Relaxed structures from a DFT study of these cases:
- Si on Ni's site paired with interstitial Ni in Ni2Si (Pnma)
- interstitial Si in Ni2Si (Pnma)
- Si vacancy in Ni2Si (Pnma)
- Ni on Si's site in Ni2Si (Pnma)
- Ni vacancy in Ni2Si (Pnma)
- Si on Ni's site in Ni2Si (Pnma)

They can include metastable forms and reference structures, such as a clean host or a free molecule. Learned potentials proposed many of the starting structures, and made any amorphous part.

A periodic cell (Ni97Si47), relaxed in r2SCAN:
144
Lattice="9.8632 0 7.0088 9.8632 0 -7.0088 0 11.0927 -7.0088" pbc="T T T"
Ni 10.085 10.169 -12.573
Ni 9.033 8.326 -10.931
Ni 10.702 6.472 -10.095
Ni 5.785 10.163 -10.085
Ni 10.712 10.176 -10.094
Si 8.432 6.472 -9.711
Si 8.436 10.179 -9.707
Si 13.328 10.158 -9.713
Ni 7.191 8.316 -9.074
Ni 12.112 8.313 -9.063
Ni 9.654 4.61 -8.453
Ni 4.73 8.292 -8.466
Ni 9.645 8.335 -8.446
Ni 14.584 8.32 -8.447
Si 10.918 2.76 -7.804
Si 5.983 6.459 -7.823
Si 10.882 6.474 -7.813
Si 5.87 10.19 -7.761
Si 10.896 10.174 -7.809
Si 15.834 10.175 -7.811
Ni 3.312 10.137 -7.46
Ni 8.24 2.768 -7.428
Ni 8.253 6.468 -7.426
Ni 13.156 6.478 -7.432
Ni 8.187 10.166 -7.43
Ni 13.168 10.166 -7.427
Ni 18.103 10.175 -7.428
Ni 6.568 4.617 -6.591
Ni 11.48 4.628 -6.594
Ni 6.574 8.301 -6.607
Ni 11.482 8.322 -6.589
Ni 16.431 8.326 -6.591
Si 8.855 0.925 -6.205
Si 8.838 4.617 -6.204
Si 13.75 4.633 -6.218
Si 3.887 8.31 -6.217
Si 8.824 8.329 -6.203
Si 13.758 8.322 -6.207
Ni 10.085 2.773 -5.565
Ni 5.147 6.469 -5.581
Ni 10.075 6.474 -5.562
Ni 15.01 6.474 -5.581
Ni 10.067 10.169 -5.566
Ni 15.013 10.172 -5.57
Ni 5.174 10.061 -5.511
Ni 12.552 2.809 -4.982
Ni 2.689 10.133 -4.983
Ni 12.538 10.155 -4.952
Ni 7.619 2.761 -4.942
Ni 2.68 6.466 -4.949
Ni 7.613 6.466 -4.946
Ni 12.543 6.477 -4.949
Ni 17.476 6.476 -4.946
Ni 7.61 10.219 -4.917
Ni 17.482 10.181 -4.942
Si 6.357 0.925 -4.298
Si 11.376 0.925 -4.321
Si 6.372 4.617 -4.309
Si 11.307 4.619 -4.304
Si 16.236 4.611 -4.314
Si 1.443 8.323 -4.304
Si 6.373 8.331 -4.314
Si 11.287 8.318 -4.309
Si 16.235 8.326 -4.309
Ni 9.076 0.925 -3.925
Ni 13.832 0.925 -3.882
Ni 4.103 4.622 -3.928
Ni 9.033 4.617 -3.922
Ni 13.954 4.636 -3.919
Ni 4.09 8.306 -3.919
Ni 9.015 8.323 -3.923
Ni 13.966 8.32 -3.928
Ni 5.786 2.78 -3.076
Ni 10.712 2.767 -3.086
Ni 15.601 2.769 -3.07
Ni 5.781 6.474 -3.095
Ni 10.702 6.47 -3.087
Ni 15.644 6.468 -3.095
Ni 5.738 10.173 -3.07
Ni 10.707 10.162 -3.083
Si 3.505 2.772 -2.713
Si 8.436 2.764 -2.698
Si 13.328 2.784 -2.704
Si 18.301 2.764 -2.701
Si 3.507 6.47 -2.703
Si 8.433 6.471 -2.702
Si 13.37 6.473 -2.703
Si 8.438 10.179 -2.701
Si 13.368 10.17 -2.713
Ni 2.248 0.925 -2.058
Ni 7.182 0.925 -2.056
Ni 17.039 0.925 -2.102
Ni 2.256 4.628 -2.068
Ni 7.191 4.627 -2.065
Ni 12.112 4.63 -2.055
Ni 17.05 4.618 -2.066
Ni 7.187 8.325 -2.066
Ni 12.12 8.315 -2.068
Ni 12.097 0.925 -2.017
Ni 4.707 0.925 -1.548
Ni 4.73 4.651 -1.457
Ni 9.63 0.925 -1.421
Ni 14.58 0.925 -1.439
Ni 9.645 4.608 -1.437
Ni 14.584 4.622 -1.438
Ni 9.654 8.332 -1.444
Si 5.87 2.753 -0.753
Si 10.896 2.769 -0.8
Si 15.834 2.767 -0.802
Si 5.983 6.483 -0.814
Si 10.882 6.468 -0.804
Si 10.918 10.182 -0.795
Ni 3.311 2.805 -0.451
Ni 8.187 2.777 -0.421
Ni 13.168 2.776 -0.419
Ni 8.253 6.474 -0.417
Ni 13.156 6.465 -0.423
Ni 1.668 0.925 0.423
Ni 6.555 0.925 0.422
Ni 11.48 0.925 0.435
Ni 16.439 0.925 0.421
Ni 6.574 4.642 0.402
Ni 11.482 4.62 0.42
Ni 11.48 8.315 0.415
Ni 4.079 0.925 0.763
Si 8.806 0.925 0.807
Si 13.757 0.925 0.789
Si 8.824 4.613 0.805
Si 13.758 4.621 0.801
Si 8.838 8.326 0.804
Ni 10.067 2.774 1.443
Ni 15.013 2.771 1.439
Ni 10.075 6.468 1.447
Ni 5.174 2.882 1.498
Ni 7.61 2.724 2.092
Ni 12.538 2.787 2.057
Si 6.184 0.925 2.644
Si 11.325 0.925 2.713
Si 11.287 4.625 2.7
Ni 9.077 0.925 3.085
Ni 13.946 0.925 3.056
Ni 9.015 4.619 3.086
Ni 10.707 2.781 3.926
Ni 9.654 0.925 5.566

A periodic cell (Ni95Si49), relaxed in r2SCAN:
144
Lattice="9.8632 0 7.0088 9.8632 0 -7.0088 0 11.0927 -7.0088" pbc="T T T"
Ni 10.067 10.165 -12.573
Ni 9.027 8.319 -10.918
Ni 10.69 6.457 -10.101
Ni 5.767 10.17 -10.085
Ni 10.746 10.172 -10.098
Si 13.24 10.081 -9.821
Si 8.426 6.472 -9.705
Si 8.461 10.174 -9.694
Ni 7.195 8.329 -9.061
Ni 12.113 8.272 -9.06
Ni 9.647 4.617 -8.451
Ni 4.722 8.317 -8.47
Ni 14.587 8.296 -8.471
Ni 9.661 8.349 -8.435
Si 10.893 2.774 -7.815
Si 5.975 6.482 -7.82
Si 10.881 6.475 -7.811
Si 15.841 10.108 -7.761
Si 5.958 10.168 -7.808
Si 10.973 10.171 -7.81
Ni 3.311 10.164 -7.451
Ni 13.329 10.262 -7.485
Ni 8.236 2.774 -7.408
Ni 8.252 6.483 -7.423
Ni 13.162 6.472 -7.434
Ni 8.223 10.178 -7.42
Ni 18.099 10.168 -7.408
Ni 11.482 4.63 -6.599
Ni 6.581 4.662 -6.577
Ni 6.547 8.324 -6.587
Ni 11.5 8.323 -6.591
Ni 16.445 8.28 -6.577
Si 8.824 0.925 -6.19
Si 8.843 4.63 -6.197
Si 13.765 4.628 -6.232
Si 3.902 8.314 -6.232
Si 8.821 8.331 -6.199
Si 13.764 8.333 -6.233
Ni 10.067 2.777 -5.564
Ni 5.138 6.465 -5.573
Ni 10.069 6.482 -5.561
Ni 15.001 6.478 -5.573
Ni 5.13 10.173 -5.557
Ni 10.073 10.175 -5.581
Ni 15.022 10.16 -5.551
Ni 12.518 2.79 -5.017
Ni 2.665 6.457 -4.957
Ni 12.529 6.485 -4.957
Ni 2.655 10.152 -5.017
Ni 12.546 10.165 -4.986
Ni 7.616 2.768 -4.923
Ni 7.612 6.477 -4.944
Ni 17.475 6.465 -4.944
Ni 7.598 10.175 -4.93
Ni 17.479 10.174 -4.923
Si 6.354 0.925 -4.297
Si 11.315 0.925 -4.32
Si 6.373 4.618 -4.297
Si 11.291 4.636 -4.314
Si 16.228 4.621 -4.304
Si 1.428 8.306 -4.314
Si 6.365 8.321 -4.304
Si 11.285 8.331 -4.314
Si 16.236 8.325 -4.297
Ni 13.957 4.66 -3.952
Ni 4.094 8.282 -3.952
Ni 9.049 0.925 -3.908
Ni 13.892 0.925 -3.929
Ni 4.094 4.618 -3.943
Ni 9.027 4.623 -3.91
Ni 9.011 8.333 -3.915
Ni 13.957 8.324 -3.943
Ni 5.767 2.772 -3.076
Ni 10.746 2.77 -3.089
Ni 15.577 2.766 -3.059
Ni 5.785 6.464 -3.093
Ni 10.69 6.485 -3.092
Ni 15.648 6.478 -3.093
Ni 5.714 10.176 -3.059
Ni 10.702 10.176 -3.096
Si 13.24 2.861 -2.812
Si 3.481 2.786 -2.719
Si 8.461 2.768 -2.685
Si 18.288 2.76 -2.682
Si 3.512 6.452 -2.709
Si 8.426 6.47 -2.697
Si 13.375 6.49 -2.709
Si 8.425 10.182 -2.682
Si 13.344 10.157 -2.719
Ni 7.2 0.925 -2.059
Ni 2.248 4.623 -2.069
Ni 7.195 4.614 -2.052
Ni 17.048 4.616 -2.066
Ni 12.113 4.67 -2.051
Ni 7.185 8.326 -2.065
Ni 12.111 8.319 -2.069
Ni 2.246 0.925 -2.05
Ni 12.197 0.925 -2.033
Ni 16.964 0.925 -2.023
Si 14.562 0.925 -1.725
Ni 4.722 4.625 -1.461
Ni 14.587 4.646 -1.462
Ni 4.73 0.925 -1.446
Ni 9.681 0.925 -1.419
Ni 9.661 4.593 -1.427
Ni 9.647 8.325 -1.443
Si 5.958 2.774 -0.799
Si 10.973 2.772 -0.802
Si 15.841 2.834 -0.753
Si 5.975 6.461 -0.812
Si 10.88 6.467 -0.803
Si 10.893 10.168 -0.806
Ni 13.329 2.68 -0.477
Ni 3.311 2.778 -0.442
Ni 8.223 2.764 -0.411
Ni 8.252 6.459 -0.415
Ni 13.162 6.47 -0.426
Ni 1.615 0.925 0.409
Ni 6.547 0.925 0.417
Ni 11.521 0.925 0.416
Ni 16.408 0.925 0.429
Ni 6.547 4.618 0.422
Ni 11.5 4.62 0.417
Ni 11.482 8.312 0.41
Si 3.901 0.925 0.761
Si 8.821 0.925 0.811
Si 8.821 4.612 0.81
Si 13.764 4.609 0.776
Si 8.843 8.312 0.812
Si 13.774 0.925 0.919
Ni 10.073 2.767 1.428
Ni 10.069 6.46 1.447
Ni 5.13 2.769 1.452
Ni 15.022 2.782 1.457
Ni 12.546 2.777 2.023
Ni 7.598 2.768 2.079
Si 6.343 0.925 2.688
Si 11.302 0.925 2.698
Si 11.285 4.612 2.695
Ni 9.011 0.925 3.098
Ni 13.937 0.925 3.144
Ni 9.011 4.609 3.094
Ni 10.701 2.766 3.913
Ni 9.634 0.925 5.57

A periodic cell (Ni95Si49), relaxed in r2SCAN:
144
Lattice="9.8632 0 7.0088 9.8632 0 -7.0088 0 11.0927 -7.0088" pbc="T T T"
Ni 10.077 10.155 -12.579
Ni 9.034 8.31 -10.93
Ni 10.698 6.461 -10.1
Ni 5.78 10.163 -10.1
Ni 10.701 10.158 -10.1
Si 8.427 6.464 -9.709
Si 8.421 10.152 -9.709
Si 13.305 10.061 -9.631
Ni 7.188 8.312 -9.066
Ni 12.093 8.251 -9.047
Ni 4.726 8.319 -8.459
Ni 9.648 4.617 -8.445
Ni 9.649 8.323 -8.45
Ni 14.58 8.311 -8.447
Si 10.899 2.777 -7.817
Si 5.968 6.473 -7.811
Si 10.887 6.463 -7.806
Si 5.968 10.165 -7.815
Si 10.909 10.165 -7.82
Si 15.814 10.171 -7.825
Ni 8.229 2.771 -7.424
Ni 8.239 6.468 -7.426
Ni 13.167 6.453 -7.416
Ni 3.308 10.145 -7.423
Ni 8.243 10.174 -7.428
Ni 13.187 10.173 -7.396
Ni 18.092 10.17 -7.424
Ni 6.545 4.623 -6.601
Ni 11.497 4.618 -6.583
Ni 6.554 8.32 -6.591
Ni 11.484 8.316 -6.585
Ni 16.408 8.318 -6.601
Si 8.824 0.924 -6.208
Si 8.813 4.625 -6.2
Si 13.777 4.612 -6.197
Si 3.913 8.329 -6.197
Si 8.838 8.319 -6.208
Si 13.761 8.307 -6.202
Ni 10.077 2.786 -5.57
Ni 5.142 6.476 -5.559
Ni 10.072 6.464 -5.567
Ni 15.005 6.465 -5.559
Ni 10.085 10.183 -5.575
Ni 15.009 10.161 -5.56
Ni 5.131 10.207 -5.55
Ni 7.6 2.791 -4.957
Ni 17.463 10.15 -4.957
Ni 12.545 10.168 -4.951
Ni 12.587 2.636 -4.874
Ni 2.673 6.468 -4.947
Ni 7.606 6.481 -4.944
Ni 12.536 6.473 -4.947
Ni 17.469 6.46 -4.944
Ni 7.625 10.108 -4.949
Ni 2.724 10.306 -4.874
Si 11.114 0.924 -4.362
Si 6.37 0.924 -4.31
Si 6.367 4.631 -4.31
Si 11.322 4.609 -4.308
Si 16.192 4.617 -4.305
Si 1.46 8.332 -4.308
Si 6.329 8.324 -4.305
Si 11.304 8.321 -4.307
Si 16.23 8.31 -4.31
Ni 8.922 0.924 -3.913
Si 14.048 0.924 -3.897
Ni 4.094 4.619 -3.923
Ni 9.034 4.631 -3.921
Ni 13.923 4.629 -3.918
Ni 4.06 8.312 -3.918
Ni 9.041 8.315 -3.919
Ni 13.957 8.322 -3.923
Ni 15.589 2.714 -3.117
Ni 5.78 2.778 -3.091
Ni 10.701 2.784 -3.091
Ni 5.776 6.473 -3.084
Ni 10.698 6.48 -3.091
Ni 15.639 6.469 -3.084
Ni 5.726 10.228 -3.117
Ni 10.72 10.175 -3.094
Si 3.503 2.775 -2.706
Si 8.421 2.789 -2.7
Si 18.319 2.775 -2.694
Si 3.51 6.453 -2.694
Si 8.427 6.477 -2.7
Si 13.373 6.488 -2.694
Si 8.456 10.166 -2.694
Si 13.366 10.167 -2.706
Si 13.304 2.881 -2.622
Ni 12.155 0.924 -2.2
Ni 2.269 0.924 -2.056
Ni 7.188 0.924 -2.051
Ni 2.254 4.616 -2.055
Ni 7.188 4.63 -2.057
Ni 17.045 4.6 -2.078
Ni 7.181 8.341 -2.078
Ni 12.117 8.325 -2.055
Ni 17.074 0.924 -2.034
Ni 12.093 4.691 -2.038
Ni 4.734 0.924 -1.493
Ni 9.676 0.924 -1.464
Ni 14.564 0.924 -1.54
Ni 4.726 4.622 -1.45
Ni 9.649 4.618 -1.441
Ni 14.58 4.63 -1.438
Ni 9.648 8.324 -1.436
Si 5.968 2.777 -0.806
Si 10.909 2.776 -0.811
Si 15.814 2.771 -0.816
Si 5.968 6.468 -0.802
Si 10.887 6.478 -0.797
Si 10.899 10.164 -0.808
Ni 3.308 2.796 -0.414
Ni 8.243 2.768 -0.419
Ni 13.187 2.768 -0.387
Ni 8.239 6.473 -0.417
Ni 13.167 6.488 -0.407
Ni 1.626 0.924 0.404
Ni 6.545 0.924 0.404
Ni 11.517 0.924 0.383
Ni 16.396 0.924 0.406
Ni 6.554 4.622 0.418
Ni 11.484 4.625 0.424
Ni 11.496 8.323 0.425
Si 3.921 0.924 0.672
Si 8.831 0.924 0.792
Si 13.793 0.924 0.807
Si 8.838 4.622 0.801
Si 13.761 4.634 0.806
Si 8.813 8.316 0.808
Ni 10.085 2.759 1.434
Ni 15.009 2.78 1.448
Ni 10.072 6.477 1.442
Ni 5.131 2.733 1.46
Ni 7.625 2.833 2.06
Ni 12.545 2.773 2.058
Si 6.611 0.924 2.699
Si 11.311 0.924 2.682
Si 11.304 4.62 2.702
Ni 9.029 0.924 3.087
Ni 13.955 0.924 3.081
Ni 9.041 4.626 3.09
Ni 10.72 2.766 3.915
Ni 9.664 0.924 5.572
